Relaxed crystal structures

Ti3Nb3N (Fd-3m), relaxed in r2SCAN:
{"group": "Fd-3m", "origin": 2, "cell": {"a": 12.023}, "sites": [["Ti", "48f", 0.4479, 0.125, 0.125], ["Nb", "16c", 0, 0, 0], ["Nb", "32e", 0.2132, 0.2132, 0.2132], ["N", "16d", 0.5, 0.5, 0.5]]}

Ti3V3N (Fd-3m), relaxed in r2SCAN:
{"group": "Fd-3m", "origin": 2, "cell": {"a": 11.429}, "sites": [["Ti", "48f", 0.4412, 0.125, 0.125], ["V", "16c", 0, 0, 0], ["V", "32e", 0.2072, 0.2072, 0.2072], ["N", "16d", 0.5, 0.5, 0.5]]}

Ti3Ta3N (Fd-3m), relaxed in r2SCAN:
{"group": "Fd-3m", "origin": 2, "cell": {"a": 12.057}, "sites": [["Ti", "48f", 0.4455, 0.125, 0.125], ["Ta", "16c", 0, 0, 0], ["Ta", "32e", 0.2135, 0.2135, 0.2135], ["N", "16d", 0.5, 0.5, 0.5]]}

Hf3Ta3N (Fd-3m), relaxed in r2SCAN:
{"group": "Fd-3m", "origin": 2, "cell": {"a": 12.516}, "sites": [["Hf", "48f", 0.4407, 0.125, 0.125], ["Ta", "16c", 0, 0, 0], ["Ta", "32e", 0.2092, 0.2092, 0.2092], ["N", "16d", 0.5, 0.5, 0.5]]}

Hf3Nb3N (Fd-3m), relaxed in r2SCAN:
{"group": "Fd-3m", "origin": 2, "cell": {"a": 12.494}, "sites": [["Hf", "48f", 0.443, 0.125, 0.125], ["Nb", "16c", 0, 0, 0], ["Nb", "32e", 0.2091, 0.2091, 0.2091], ["N", "16d", 0.5, 0.5, 0.5]]}

Hf3Zr3N (Fd-3m), relaxed in r2SCAN:
{"group": "Fd-3m", "origin": 2, "cell": {"a": 12.911}, "sites": [["Hf", "48f", 0.4485, 0.125, 0.125], ["Zr", "16c", 0, 0, 0], ["Zr", "32e", 0.2127, 0.2127, 0.2127], ["N", "16d", 0.5, 0.5, 0.5]]}
